Relaxed structures: F-43m InSb(111)A on P41212 TeO2(100)

4 cells of InSb(111)A on 2 of TeO2(100), with [10-1] along [011]; the film is strained by +3.5% and −4.9% in the plane and +0.6% along its normal. The learned potential PET-MAD placed the film on the substrate, for up to three pairs of terminations. DFT then relaxed up to 6 Å on each side of the interface, with the rest of the substrate held and the rest of the film rigid, and the same atoms of each slab alone.

The interface (24 In, 64 O, 24 Sb and 32 Te atoms), relaxed in r2SCAN+rVV10:
144
Lattice="4.7759 7.6001 0 -4.7759 7.6001 0 0 0 56" pbc="T T F"
Te -0.1 7.51 7.279
Te 4.676 7.51 7.279
O -1.594 6.397 7.454
O 3.181 6.397 7.454
O -0.716 1.507 8.016
O -0.716 9.107 8.016
O 1.652 4.142 8.249
O 1.652 11.742 8.249
O -3.892 6.99 8.838
O 0.884 6.99 8.838
Te -2.534 5.552 9.235
Te 2.242 5.553 9.235
Te -2.299 9.628 9.488
Te 2.477 9.628 9.488
O -1.153 3.411 10.072
O -1.153 11.011 10.072
O -1.657 8.184 10.577
O 3.119 8.184 10.577
O 0.723 5.252 10.67
O 0.723 12.852 10.67
O 1.242 2.409 11.133
O 1.242 10.009 11.133
Te 0.116 3.823 11.738
Te 0.116 11.423 11.738
Te -0.133 7.614 11.899
Te 4.643 7.615 11.899
O -1.259 6.19 12.448
O 3.517 6.19 12.448
O 1.731 4.289 12.998
O 1.731 11.889 12.998
O -0.657 1.411 13.075
O -0.657 9.011 13.075
O -3.62 7.111 13.574
O 1.155 7.111 13.574
Te -2.497 5.7 14.122
Te 2.279 5.7 14.122
Te -2.279 9.5 14.34
Te 2.497 9.5 14.34
O -1.155 3.311 14.887
O -1.155 10.911 14.887
O 0.657 5.211 15.386
O 0.656 12.811 15.386
O -1.731 8.089 15.463
O 3.044 8.089 15.463
O 1.233 2.389 15.962
O 1.233 9.989 15.962
Te 0.109 3.8 16.51
Te 0.109 11.4 16.51
Te -0.109 7.6 16.728
Te 4.667 7.6 16.728
O -1.233 6.189 17.275
O 3.543 6.189 17.275
O 1.731 4.289 17.774
O 1.731 11.889 17.774
O -0.657 1.411 17.851
O -0.657 9.011 17.851
O -3.62 7.111 18.35
O 1.155 7.111 18.35
Te -2.497 5.7 18.898
Te 2.279 5.7 18.898
Te -2.279 9.5 19.116
Te 2.497 9.5 19.116
O -1.155 3.311 19.663
O -1.155 10.911 19.663
O 0.657 5.211 20.162
O -1.731 8.089 20.239
O 3.044 8.089 20.239
O 0.656 12.811 20.162
O 1.236 2.381 20.778
O 1.237 9.979 20.779
Te 0.125 3.816 21.314
Te 0.131 11.416 21.322
Te -0.108 7.632 21.48
Te 4.679 7.596 21.48
O -1.058 6.125 22.101
O 3.698 6.126 22.095
O 1.747 4.347 22.538
O 1.776 11.937 22.537
O -0.74 1.327 22.7
O -0.772 8.934 22.672
O -3.353 7.299 22.933
O 1.407 7.33 22.967
Te -2.491 5.779 23.649
Te 2.216 5.787 23.67
Te 2.689 9.43 24.075
Te -2.189 9.473 24.068
O -0.793 10.815 24.275
O -0.859 3.222 24.435
O 0.525 5.558 24.714
O 0.53 13.184 24.672
O 3.182 8.145 25.32
O -1.638 8.214 25.302
O 1.702 3.154 25.691
Te -0.192 11.855 25.81
Te 0.152 4.16 26.017
O 1.355 10.796 25.977
In 3.557 7.625 27.432
In -1.13 7.789 27.422
Sb 1.216 6.131 28.069
Sb -3.475 6.22 28.139
In 1.593 10.852 28.231
Sb -1.17 10.353 28.536
Sb -0.56 2.47 28.584
In 1.311 6.083 30.968
In -3.476 6.185 31.014
In -0.94 9.96 31.293
In -0.963 2.32 31.371
Sb -1.083 5.017 32.092
Sb 1.408 8.664 32.13
Sb -1.06 12.627 32.106
Sb -3.328 8.736 32.172
In -1.023 5.073 34.948
In -3.411 8.873 34.948
In 1.365 8.873 34.948
In -1.023 12.673 34.948
Sb 1.365 3.882 35.914
Sb -1.022 7.682 35.914
Sb 3.753 7.682 35.914
Sb 1.365 11.482 35.914
In 1.365 3.807 38.738
In -1.023 7.607 38.738
In 3.753 7.607 38.738
In 1.365 11.407 38.738
Sb -1.022 2.615 39.704
Sb -3.41 6.415 39.704
Sb 1.365 6.415 39.704
Sb -1.022 10.216 39.704
In -1.023 2.54 42.528
In -3.411 6.34 42.528
In 1.365 6.34 42.528
In -1.023 10.14 42.528
Sb -1.022 5.149 43.494
Sb -3.41 8.949 43.494
Sb 1.365 8.949 43.494
Sb -1.022 12.749 43.494
In -0.906 5.191 46.315
In -3.425 9.197 46.287
In -1.155 12.786 46.316
In 1.359 8.992 46.413
Sb 1.361 11.692 47.217
Sb -1.108 7.84 47.329
Sb 3.821 7.834 47.34
Sb 1.359 4.067 47.566
In -3.412 6.601 48.733

The strained slab of F-43m InSb(111)A alone (24 In and 24 Sb atoms), relaxed in r2SCAN+rVV10:
48
Lattice="4.7759 7.6001 0 -4.7759 7.6001 0 0 0 33.6" pbc="T T F"
Sb -0.807 2.556 6.563
Sb 1.307 5.549 6.598
Sb -3.468 6.197 6.612
In -0.837 7.407 6.567
In 3.451 7.407 6.568
Sb -1.347 10.157 6.562
In 1.311 10.967 6.575
In -1.079 2.386 9.418
In 1.309 6.128 9.426
In -1.077 9.988 9.418
In -3.467 6.202 9.48
Sb -1.088 4.995 10.44
Sb -3.466 8.83 10.431
Sb 1.309 8.775 10.4
Sb -1.07 12.596 10.44
In -1.084 5.071 13.248
In -3.472 8.871 13.248
In 1.304 8.871 13.248
In -1.084 12.671 13.248
Sb 1.305 3.88 14.215
Sb -1.083 7.68 14.215
Sb 3.693 7.68 14.215
Sb 1.305 11.48 14.215
In 1.304 3.804 17.038
In -1.084 7.604 17.038
In 3.692 7.604 17.038
In 1.304 11.404 17.038
Sb -1.083 2.613 18.005
Sb -3.471 6.413 18.005
Sb 1.305 6.413 18.005
Sb -1.083 10.213 18.005
In -1.084 2.538 20.828
In -3.472 6.338 20.828
In 1.304 6.338 20.828
In -1.084 10.138 20.828
Sb -1.083 5.147 21.795
Sb -3.471 8.947 21.795
Sb 1.305 8.947 21.795
Sb -1.083 12.747 21.795
In -0.966 5.189 24.615
In -3.486 9.195 24.587
In -1.216 12.784 24.616
In 1.298 8.989 24.713
Sb 1.3 11.689 25.517
Sb -1.169 7.838 25.629
Sb 3.76 7.832 25.64
Sb 1.299 4.064 25.866
In -3.473 6.599 27.034

The interface (24 In, 64 O, 24 Sb and 32 Te atoms), relaxed in r2SCAN+rVV10:
144
Lattice="4.7759 7.6001 0 -4.7759 7.6001 0 0 0 56" pbc="T T F"
Te -0.1 7.51 7.123
Te 4.676 7.51 7.123
O -1.594 6.397 7.298
O 3.181 6.397 7.298
O -0.716 1.507 7.86
O -0.716 9.107 7.86
O 1.652 4.142 8.093
O 1.652 11.742 8.093
O -3.892 6.99 8.682
O 0.884 6.99 8.682
Te -2.534 5.552 9.079
Te 2.242 5.553 9.079
Te -2.299 9.628 9.332
Te 2.477 9.628 9.332
O -1.153 3.411 9.916
O -1.153 11.011 9.916
O -1.657 8.184 10.421
O 3.119 8.184 10.421
O 0.723 5.252 10.514
O 0.723 12.852 10.514
O 1.242 2.409 10.977
O 1.242 10.009 10.977
Te 0.116 3.823 11.581
Te 0.116 11.423 11.581
Te -0.133 7.614 11.743
Te 4.643 7.615 11.743
O -1.259 6.19 12.292
O 3.517 6.19 12.292
O 1.731 4.289 12.842
O 1.731 11.889 12.842
O -0.657 1.411 12.919
O -0.657 9.011 12.919
O -3.62 7.111 13.418
O 1.155 7.111 13.418
Te -2.497 5.7 13.966
Te 2.279 5.7 13.966
Te -2.279 9.5 14.184
Te 2.497 9.5 14.184
O -1.155 3.311 14.731
O -1.155 10.911 14.731
O 0.657 5.211 15.23
O 0.656 12.811 15.23
O -1.731 8.089 15.307
O 3.044 8.089 15.307
O 1.233 2.389 15.806
O 1.233 9.989 15.806
Te 0.109 3.8 16.354
Te 0.109 11.4 16.354
Te -0.109 7.6 16.572
Te 4.667 7.6 16.572
O -1.233 6.189 17.119
O 3.543 6.189 17.119
O 1.731 4.289 17.618
O 1.731 11.889 17.618
O -0.657 1.411 17.695
O -0.657 9.011 17.695
O -3.62 7.111 18.194
O 1.155 7.111 18.194
Te -2.497 5.7 18.742
Te 2.279 5.7 18.742
Te -2.279 9.5 18.96
Te 2.497 9.5 18.96
O -1.155 3.311 19.507
O -1.155 10.911 19.507
O 0.657 5.211 20.006
O 0.656 12.811 20.006
O -1.731 8.089 20.083
O 3.044 8.089 20.083
O 1.242 2.386 20.599
O 1.235 9.981 20.605
Te 0.11 11.407 21.138
Te 0.114 3.797 21.15
Te -0.089 7.569 21.35
Te 4.665 7.622 21.355
O 3.556 6.188 21.914
O -1.216 6.185 21.953
O 1.731 4.319 22.396
O 1.718 11.919 22.389
O -0.671 1.454 22.452
O -0.645 9.015 22.472
O -3.614 7.133 22.97
O 1.188 7.152 22.953
Te 2.28 5.723 23.514
Te -2.516 5.702 23.571
Te -2.161 9.349 23.747
Te 2.497 9.556 23.763
O -1.236 3.405 24.246
O -1.199 10.886 24.365
O 0.531 12.782 24.73
O 0.624 5.274 24.781
O 3.236 8.196 24.896
O -1.694 8.078 24.959
O 1.278 9.952 25.467
O 0.941 2.339 25.604
Te 0.122 11.355 25.906
Sb 0.127 0.508 26.012
Te 0.142 4.059 26.123
In -3.019 4.934 28.107
In 1.849 4.665 28.44
In 3.726 8.582 28.545
In -0.802 8.496 29.04
Sb -0.65 5.761 29.459
Sb -3.298 9.67 29.501
Sb 1.516 9.991 29.504
Sb -0.65 13.544 29.454
In -0.837 5.781 32.304
In -3.214 9.581 32.321
In 1.549 9.578 32.309
In -0.84 13.369 32.271
Sb -0.836 3.154 33.256
Sb -3.224 6.954 33.256
Sb 1.552 6.954 33.256
Sb -0.836 10.754 33.256
In -0.836 3.229 36.079
In -3.224 7.029 36.079
In 1.552 7.029 36.079
In -0.836 10.829 36.079
Sb 1.552 4.421 37.046
Sb -0.836 8.221 37.046
Sb 3.94 8.221 37.046
Sb 1.552 12.021 37.046
In 1.552 4.496 39.869
In -0.836 8.296 39.869
In 3.939 8.296 39.869
In 1.552 12.096 39.869
Sb -0.836 5.687 40.836
Sb -3.224 9.487 40.836
Sb 1.552 9.487 40.836
Sb -0.836 13.287 40.836
In -0.836 5.763 43.659
In -3.224 9.563 43.659
In 1.552 9.563 43.659
In -0.836 13.363 43.659
Sb -0.836 3.126 44.634
Sb -3.236 6.944 44.641
Sb 1.565 6.946 44.642
Sb -0.837 10.735 44.584
In -0.847 3.553 47.428
In -2.695 6.561 47.388
In 1.012 6.566 47.386
In -0.849 10.659 47.391
Sb 1.605 4.183 48.694
Sb -0.843 8.151 48.721
Sb 1.478 11.777 48.697

The strained slab of F-43m InSb(111)A alone (24 In and 24 Sb atoms), relaxed in r2SCAN+rVV10:
48
Lattice="4.7759 7.6001 0 -4.7759 7.6001 0 0 0 35.84" pbc="T T F"
Sb -0.846 3.356 6.736
In 1.277 4.5 8.536
In 1.809 12.105 8.535
In 3.932 8.644 8.566
Sb -0.846 13.393 9.227
In -0.841 8.447 9.697
Sb -3.29 9.646 9.915
Sb 1.605 9.652 9.917
Sb -0.844 5.745 9.966
In -0.849 13.313 12.334
In -3.229 9.53 12.709
In 1.531 9.53 12.71
In -0.849 5.756 12.75
Sb -0.849 3.108 13.593
Sb -3.237 6.908 13.593
Sb 1.539 6.908 13.593
Sb -0.849 10.708 13.593
In -0.85 3.183 16.416
In -3.238 6.984 16.416
In 1.538 6.984 16.416
In -0.85 10.784 16.416
Sb 1.539 4.375 17.383
Sb -0.849 8.175 17.383
Sb 3.927 8.175 17.383
Sb 1.539 11.975 17.383
In 1.538 4.45 20.206
In -0.85 8.25 20.206
In 3.926 8.25 20.206
In 1.538 12.05 20.206
Sb -0.849 5.641 21.173
Sb -3.237 9.441 21.173
Sb 1.539 9.441 21.173
Sb -0.849 13.241 21.173
In -0.85 5.717 23.996
In -3.238 9.517 23.996
In 1.538 9.517 23.996
In -0.85 13.317 23.996
Sb -0.85 10.689 24.921
Sb -0.85 3.08 24.971
Sb -3.25 6.898 24.978
Sb 1.551 6.9 24.979
In -2.708 6.515 27.725
In 0.999 6.52 27.723
In -0.863 10.613 27.728
In -0.86 3.507 27.765
Sb 1.592 4.137 29.031
Sb 1.465 11.731 29.034
Sb -0.857 8.105 29.058
